Relaxed surfaces of SbAs23B24 (P31m)

Miller indices refer to the conventional cell with roughly a = 11.7 Å, c = 5.6 Å. A slab's termination, or an adsorbate's site, needn't be the most stable one. Unless it was free, the lattice is the bulk crystal's, which may come from another functional.

A (11-20) slab (46 As, 48 B and 2 Sb atoms), relaxed in r2SCAN+rVV10 with the first 48 atoms held:
96
Lattice="5.5876 0 0 0 20.2349 0 0 0 24.0409" pbc="T T F"
B 2.813 8.316 10.013
B 2.813 11.919 10.013
B 2.796 1.694 10.104
As 4.885 1.687 10.087
B 2.796 5.034 10.073
As 4.885 5.052 10.077
As 4.872 8.402 10.063
As 4.872 11.832 10.063
B 2.796 15.201 10.073
As 4.885 15.183 10.077
B 2.796 18.541 10.104
As 4.885 18.547 10.087
As 2.093 6.705 11.046
As 2.093 13.53 11.046
B 0.003 0 11.056
As 2.093 0 11.06
B 0.006 3.372 11.053
As 2.093 3.372 11.053
B 0.006 6.735 11.051
Sb 2.073 10.117 11.053
B 5.445 10.117 11.053
B 0.006 13.5 11.051
B 0.006 16.862 11.053
As 2.093 16.862 11.053
B 2.798 0 13.005
As 4.889 0 13.002
B 2.796 3.39 12.981
As 4.885 3.378 12.995
B 2.798 6.749 12.997
As 4.889 6.747 12.999
As 4.872 10.117 13.033
B 2.798 13.486 12.997
As 4.889 13.488 12.999
B 2.796 16.845 12.981
As 4.885 16.856 12.995
B 2.813 10.117 13.133
As 2.093 1.712 13.943
As 2.093 18.522 13.943
B 0.006 1.693 13.965
B 0.003 5.062 13.972
As 2.093 5.065 13.97
B 0.006 8.427 13.983
As 2.093 8.418 14.012
B 0.006 11.807 13.983
As 2.093 11.817 14.012
B 0.003 15.173 13.972
As 2.093 15.17 13.97
B 0.006 18.542 13.965
As 4.881 0 7.129
As 4.883 3.367 7.12
As 4.889 6.735 7.096
As 4.879 10.117 7.121
As 4.889 13.5 7.096
As 4.883 16.868 7.12
B 2.992 6.732 7.516
B 2.988 10.117 7.538
B 2.992 13.502 7.516
B 2.99 0 7.568
B 2.991 3.367 7.554
B 2.991 16.868 7.554
As 2.049 8.412 8.044
As 2.049 11.823 8.044
As 2.051 1.686 8.11
B 5.56 1.686 8.12
As 2.051 5.054 8.09
B 5.561 5.057 8.108
B 5.563 8.421 8.094
B 5.563 11.814 8.094
As 2.051 15.181 8.09
B 5.561 15.178 8.108
As 2.051 18.549 8.11
B 5.56 18.549 8.12
As 4.836 1.712 15.937
B 2.777 1.763 15.904
B 2.767 5.092 15.937
B 2.767 15.143 15.937
B 2.777 18.471 15.904
As 4.836 18.523 15.937
As 4.844 5.07 15.959
B 2.764 8.423 15.973
As 4.841 8.43 15.974
B 2.764 11.812 15.973
As 4.841 11.805 15.974
As 4.844 15.165 15.959
B 0.097 0 16.534
B 0.201 3.386 16.498
B 0.2 6.748 16.513
B 0.193 10.117 16.512
B 0.2 13.487 16.513
B 0.201 16.849 16.498
As 2.095 3.414 16.915
As 2.083 10.117 16.944
As 2.095 16.821 16.915
As 2.089 6.748 16.965
As 2.089 13.487 16.965
Sb 2.147 0 17.187

A (10-10) slab (46 As, 48 B and 2 Sb atoms), relaxed in r2SCAN+rVV10:
96
Lattice="5.5876 0 0 0 11.6826 0 0 0 34.5088" pbc="T T F"
As 4.853 0.943 7.048
As 2.059 2.97 7.043
B 2.951 1.239 7.49
B 0.159 2.673 7.503
As 2.063 5.864 8.714
B 2.767 3.907 8.794
As 4.837 3.908 8.796
As 4.872 9.715 8.767
As 2.041 11.672 8.761
B 5.563 11.67 8.786
B 0.176 5.649 9.143
B 2.975 9.961 9.148
B 2.805 6.876 10.355
B 2.792 0.956 10.505
As 4.872 0.954 10.492
B 0 2.893 10.522
As 2.077 2.886 10.48
As 4.853 6.858 10.461
As 2.073 8.777 10.482
B 5.585 8.787 10.486
B 2.799 3.762 12.185
As 4.856 3.865 12.192
Sb 2.069 5.85 12.181
B 5.442 5.844 12.198
B 2.796 9.725 12.214
As 4.88 9.727 12.198
As 2.078 11.667 12.188
B 5.576 11.676 12.19
B 2.785 0.95 13.881
As 4.873 0.965 13.878
As 2.08 2.885 13.888
B 5.582 2.91 13.881
As 4.863 6.835 13.913
As 2.083 8.785 13.918
B 5.584 8.772 13.895
B 2.804 6.874 13.998
As 2.081 0 15.563
B 5.582 0 15.567
B 2.787 3.894 15.561
As 4.877 3.894 15.562
As 2.082 5.844 15.61
B 5.585 5.84 15.579
As 4.875 9.741 15.58
B 2.788 9.754 15.59
B 2.785 0.978 17.227
As 4.874 0.976 17.247
As 2.082 2.922 17.245
B 5.58 2.922 17.247
B 2.785 6.819 17.282
As 4.874 6.818 17.262
As 2.082 8.763 17.264
B 5.58 8.763 17.262
As 2.082 0.003 18.899
B 5.585 -0.001 18.93
B 2.788 3.913 18.918
As 4.875 3.9 18.929
As 2.081 5.841 18.946
B 5.582 5.842 18.942
B 2.787 9.735 18.948
As 4.877 9.735 18.947
B 2.804 1.033 20.51
As 4.863 0.994 20.596
As 2.083 2.943 20.591
B 5.584 2.931 20.613
B 2.785 6.791 20.628
As 4.873 6.806 20.631
As 2.08 8.726 20.621
B 5.582 8.751 20.628
Sb 2.069 0.009 22.328
B 5.442 0.003 22.311
B 2.796 3.884 22.294
As 4.88 3.886 22.311
As 2.078 5.826 22.321
B 5.576 5.835 22.319
B 2.799 9.604 22.324
As 4.856 9.706 22.317
As 4.853 1.017 24.048
As 2.073 2.936 24.027
B 5.585 2.946 24.023
B 2.792 6.798 24.004
As 4.872 6.796 24.017
B 0 8.734 23.987
As 2.077 8.727 24.029
B 2.805 1.035 24.154
B 2.975 4.12 25.361
B 0.176 11.49 25.366
As 4.872 3.873 25.742
As 2.041 5.83 25.748
B 5.563 5.828 25.723
B 2.767 9.748 25.715
As 4.837 9.749 25.712
As 2.063 0.023 25.795
B 2.951 7.08 27.018
B 0.159 8.515 27.006
As 4.853 6.784 27.461
As 2.059 8.811 27.466

A (11-20) slab (46 As, 48 B and 2 Sb atoms), relaxed in r2SCAN+rVV10 with the first 48 atoms held:
96
Lattice="5.5876 0 0 0 20.2349 0 0 0 24.1202" pbc="T T F"
B 2.798 3.368 10.125
As 4.889 3.371 10.126
B 2.796 6.727 10.108
As 4.885 6.739 10.122
B 2.798 10.117 10.132
As 4.889 10.117 10.129
B 2.796 13.508 10.108
As 4.885 13.496 10.122
B 2.798 16.867 10.125
As 4.889 16.864 10.126
As 4.872 0 10.16
B 2.813 0 10.26
B 0.006 1.69 11.11
As 2.093 1.7 11.139
B 0.003 5.056 11.099
As 2.093 5.053 11.097
B 0.006 8.425 11.093
As 2.093 8.405 11.07
B 0.006 11.81 11.093
As 2.093 11.83 11.07
B 0.003 15.179 11.099
As 2.093 15.182 11.097
B 0.006 18.545 11.11
As 2.093 18.535 11.139
B 2.796 5.034 13.042
As 4.885 5.052 13.045
B 2.813 8.316 12.981
As 4.872 8.402 13.031
As 4.872 11.832 13.031
B 2.813 11.919 12.981
B 2.796 15.201 13.042
As 4.885 15.183 13.045
B 2.796 1.694 13.072
As 4.885 1.687 13.055
B 2.796 18.541 13.072
As 4.885 18.547 13.055
B 0.003 0 14.025
As 2.093 0 14.028
B 0.006 3.372 14.021
As 2.093 3.372 14.021
B 0.006 6.735 14.02
As 2.093 6.705 14.014
Sb 2.073 10.117 14.021
B 5.445 10.117 14.021
B 0.006 13.5 14.02
As 2.093 13.53 14.014
B 0.006 16.862 14.021
As 2.093 16.862 14.021
As 4.896 1.731 7.127
As 4.896 18.504 7.127
As 4.888 5.074 7.155
As 4.884 8.438 7.164
As 4.884 11.797 7.164
As 4.888 15.161 7.155
B 3.01 1.831 7.498
B 3.01 18.404 7.498
B 2.998 5.106 7.595
B 2.993 8.445 7.598
B 2.993 11.79 7.598
B 2.998 15.129 7.595
Sb 2.034 0 8.094
B 5.416 0 8.148
As 2.055 3.439 8.144
As 2.049 6.768 8.124
As 2.051 10.117 8.143
As 2.049 13.467 8.124
As 2.055 16.796 8.144
B 5.572 3.394 8.157
B 5.562 6.753 8.154
B 5.562 10.117 8.161
B 5.562 13.482 8.154
B 5.572 16.841 8.157
B 2.766 0 15.994
As 4.843 0 16.012
B 2.766 3.375 15.989
As 4.844 3.373 16.008
B 2.767 6.741 15.991
As 4.845 6.743 16.007
B 2.767 13.494 15.991
As 4.845 13.492 16.007
B 2.766 16.86 15.989
As 4.844 16.862 16.008
B 2.783 10.117 16.145
As 4.834 10.117 16.063
B 0.197 1.687 16.551
B 0.197 5.057 16.551
B 0.193 8.422 16.581
B 0.193 11.812 16.581
B 0.197 15.178 16.551
B 0.197 18.548 16.551
As 2.088 1.688 16.984
As 2.089 5.055 16.988
As 2.076 8.398 17.036
As 2.076 11.837 17.036
As 2.089 15.18 16.988
As 2.088 18.547 16.984

A (21-30) slab (69 As, 72 B and 3 Sb atoms), relaxed in r2SCAN+rVV10 with the first 64 atoms held:
144
Lattice="5.5876 0 0 0 30.9094 0 0 0 26.4044" pbc="T T F"
As 2.093 14.371 10.944
B 2.796 9.178 10.964
As 4.885 9.192 10.975
B 0.006 14.356 10.97
B 2.796 24.666 11.002
As 4.885 24.657 10.986
B 0.006 29.795 10.979
As 2.093 29.765 10.979
B 2.798 5.883 11.615
As 4.889 5.886 11.616
B 0.006 11.031 11.61
As 2.093 11.007 11.591
B 2.796 21.34 11.642
As 4.885 21.342 11.624
B 0.006 26.494 11.616
As 2.093 26.494 11.616
As 4.885 18.037 12.25
B 2.796 18.054 12.243
As 4.872 2.582 12.286
B 0.003 7.724 12.253
As 2.093 7.721 12.251
B 0.003 23.183 12.257
As 2.093 23.183 12.26
B 2.813 2.601 12.384
B 2.813 14.819 12.804
B 0.006 4.421 12.9
As 2.093 4.436 12.926
As 4.872 14.744 12.869
B 0.006 19.87 12.891
As 2.093 19.87 12.891
B 2.798 30.177 12.888
As 4.889 30.175 12.89
B 0.006 1.102 13.538
B 2.813 11.282 13.485
As 4.872 11.376 13.517
B 0.006 16.568 13.525
As 2.093 16.596 13.514
B 2.796 26.875 13.507
As 4.885 26.867 13.522
As 2.093 1.098 13.568
B 2.796 8.07 14.165
As 4.885 8.088 14.164
Sb 2.073 13.247 14.166
B 5.445 13.247 14.166
B 2.798 23.551 14.171
As 4.889 23.55 14.168
B 0.003 28.704 14.163
As 2.093 28.707 14.161
B 2.796 4.795 14.826
As 4.885 4.786 14.81
B 0.006 9.925 14.803
As 2.093 9.895 14.803
B 2.796 20.218 14.788
As 4.885 20.232 14.799
B 0.006 25.395 14.794
As 2.093 25.41 14.768
As 4.885 1.472 15.448
B 0.006 6.623 15.44
As 2.093 6.623 15.44
B 2.798 16.922 15.439
As 4.889 16.925 15.44
As 2.093 22.047 15.415
B 0.006 22.07 15.434
B 2.796 1.469 15.466
As 4.867 29.026 7.055
B 2.961 29.145 7.565
As 2.068 0.015 7.661
As 4.866 10.318 7.71
As 4.883 25.736 7.752
B 0.163 30.523 8.039
B 2.966 10.46 8.224
B 2.992 25.82 8.191
As 4.887 7.004 8.37
As 2.07 12.241 8.374
As 4.882 22.437 8.399
As 2.052 27.573 8.408
B 5.572 27.578 8.412
B 0.164 11.808 8.706
B 2.997 7.124 8.802
B 2.992 22.519 8.834
As 4.896 3.714 8.977
B 5.57 8.842 9.039
As 2.049 8.859 9.001
As 4.885 19.128 9.024
As 2.051 24.274 9.047
B 5.562 24.278 9.059
B 3.003 3.876 9.33
B 2.995 19.217 9.455
B 2.816 0.218 9.617
As 4.854 0.352 9.683
B 5.574 5.545 9.679
As 2.057 5.583 9.656
As 4.897 15.813 9.651
As 2.051 20.969 9.683
B 5.561 20.969 9.693
B 2.993 15.909 10.056
Sb 2.062 2.188 10.295
B 5.443 2.221 10.319
B 2.804 12.517 10.335
As 2.055 17.663 10.3
B 5.566 17.658 10.319
As 4.886 27.959 10.338
As 4.873 12.536 10.353
B 2.809 27.942 10.366
B 0.007 3.309 16.092
As 2.076 3.291 16.077
As 4.857 13.641 16.14
B 0.015 18.757 16.056
As 2.095 18.752 16.082
B 2.772 29.105 16.087
As 4.848 29.083 16.112
B 2.81 13.625 16.236
B 0.202 30.835 16.335
B 2.768 10.302 16.735
As 4.844 10.311 16.75
B 2.778 25.829 16.685
As 4.837 25.783 16.727
As 2.097 0.023 16.775
B 0.01 15.473 16.75
As 2.078 15.458 16.753
B 0.185 12.07 16.988
B 0.205 27.532 16.96
B 2.78 22.363 17.348
B 2.773 7.004 17.37
As 4.842 7.002 17.393
As 4.838 22.422 17.374
As 2.097 27.644 17.37
As 2.073 12.126 17.451
B 0.196 8.757 17.603
B 0.098 24.215 17.636
B 2.952 4.038 17.716
As 4.861 3.619 18.044
As 2.088 8.841 18.041
B 2.781 19.098 18.014
As 4.85 19.126 18.02
B 0.17 5.403 18.189
B 0.204 20.88 18.235
Sb 2.149 24.337 18.279
B 2.95 16.206 18.391
As 2.071 5.535 18.705
As 4.859 15.77 18.708
As 2.098 20.934 18.661
B 0.179 17.547 18.849
As 2.073 17.68 19.402

A (11-21) slab (69 As, 72 B and 3 Sb atoms), relaxed in r2SCAN+rVV10 with the first 48 atoms held:
144
Lattice="12.9501 0 0 -2.8588 12.6306 0 0 0 25.9042" pbc="T T F"
B 11.073 0.363 11.178
B 8.477 2.465 11.199
B 0.533 8.812 11.199
B -2.09 10.88 11.178
B 5.932 4.54 11.252
B 3.118 6.788 11.252
As 12.243 1.839 12.006
As 9.642 3.955 12.035
As 1.729 10.277 12.035
As -0.909 12.347 12.006
As 7.036 6.063 12.054
As 4.36 8.201 12.054
B 2.92 3.655 12.436
B 5.5 1.464 12.544
B 0.214 5.687 12.544
B 10.537 7.785 12.543
B 7.901 9.89 12.539
B 5.267 11.995 12.543
As 7.56 1.347 12.706
As 4.954 3.453 12.706
As 2.274 5.594 12.706
As -0.356 7.671 12.706
As 9.962 9.765 12.699
As 7.325 11.871 12.699
B 0.707 0.885 13.134
B 11.093 3.071 13.217
B 8.477 5.179 13.226
B 5.817 7.28 13.212
B 3.18 9.411 13.226
B 0.547 11.497 13.217
Sb 1.964 2.459 14.037
As 6.998 8.759 14.047
As 4.625 0.322 14.056
As -0.707 4.582 14.056
As 9.636 6.658 14.051
As 4.367 10.868 14.051
B 8.13 2.067 14.561
B 5.5 4.172 14.568
B 2.855 6.285 14.568
B 0.221 8.386 14.561
B 10.535 10.479 14.555
B 7.895 12.589 14.555
As 10.188 1.943 14.726
As 7.56 4.05 14.726
As 4.916 6.153 14.724
As 2.281 8.268 14.726
As -0.354 10.366 14.726
As 9.955 12.46 14.691
B 10.438 6.315 7.704
B 9.154 7.353 7.695
B 5.151 10.552 7.695
B 3.855 11.574 7.704
As 7.149 0.887 7.765
B 2.799 2.173 7.75
As 4.62 2.95 7.757
B 1.501 3.21 7.75
As 1.857 5.157 7.757
As -0.713 7.169 7.765
As 9.559 9.302 7.76
As 6.962 11.376 7.76
As 2.31 0.307 8.615
As -0.21 2.321 8.615
As 9.972 4.502 8.604
As 7.478 6.514 8.565
B 5.513 6.9 8.632
As 4.702 8.732 8.565
As 2.189 10.719 8.604
B 0.337 0.421 8.912
B 10.751 2.658 8.859
B 8.002 4.605 8.898
B 10.571 7.827 8.864
B 2.725 8.821 8.898
B 0.219 11.073 8.859
B 5.301 12.038 8.864
B 2.986 3.737 8.952
B 8.197 10.26 9.04
B 5.814 1.836 9.075
B 0.507 6.076 9.075
Sb 4.353 5.448 9.89
As 9.741 1.375 9.971
As 7.017 3.3 10.041
As 1.669 7.572 10.041
As -0.809 9.804 9.971
As 9.382 11.743 10.016
As 4.939 0.767 10.645
B 2.862 0.896 10.586
B 0.242 2.989 10.586
As -0.343 4.986 10.645
B 10.533 5.11 10.587
B 7.924 7.201 10.582
As 7.343 9.191 10.631
B 5.274 9.318 10.582
B 2.659 11.401 10.587
As 2.287 2.862 10.7
As 9.974 7.081 10.696
As 4.705 11.291 10.696
B 11.083 5.803 15.205
B 8.453 7.875 15.236
B 5.815 9.983 15.236
B 3.213 12.09 15.205
B 3.527 1.533 15.314
B 0.717 3.779 15.314
As 7.235 0.941 16.054
As 4.67 3.08 16.136
As 1.973 5.235 16.136
As -0.679 7.265 16.054
As 9.656 9.374 16.097
As 7.011 11.488 16.097
B 0.439 0.549 16.54
B 10.705 2.649 16.575
B 8.134 4.696 16.584
B 5.437 6.805 16.596
B 2.784 8.97 16.584
B 0.22 11.026 16.575
As 2.491 0.368 16.74
As -0.191 2.51 16.74
As 10.179 4.631 16.679
As 7.512 6.672 16.728
As 4.849 8.799 16.728
As 2.27 10.951 16.679
B 8.702 0.127 17.25
B 6.162 2.207 17.29
B 3.48 4.356 17.319
B 0.793 6.498 17.29
B -1.797 8.516 17.25
B 8.453 10.581 17.297
As 9.712 1.71 18.134
As -0.476 9.85 18.134
B 3.298 1.419 18.229
B 0.656 3.53 18.229
As 7.51 3.504 18.168
B 10.982 5.63 18.218
As 4.634 5.801 18.196
B 8.325 7.702 18.232
As 1.759 8.099 18.168
B 5.675 9.82 18.232
B 3.067 11.953 18.218
Sb 9.693 12.133 18.375
As 5.191 1.086 18.874
As 2.541 3.181 18.875
As -0.087 5.303 18.874
As 10.225 7.393 18.859
As 7.543 9.441 18.899
As 4.953 11.605 18.859
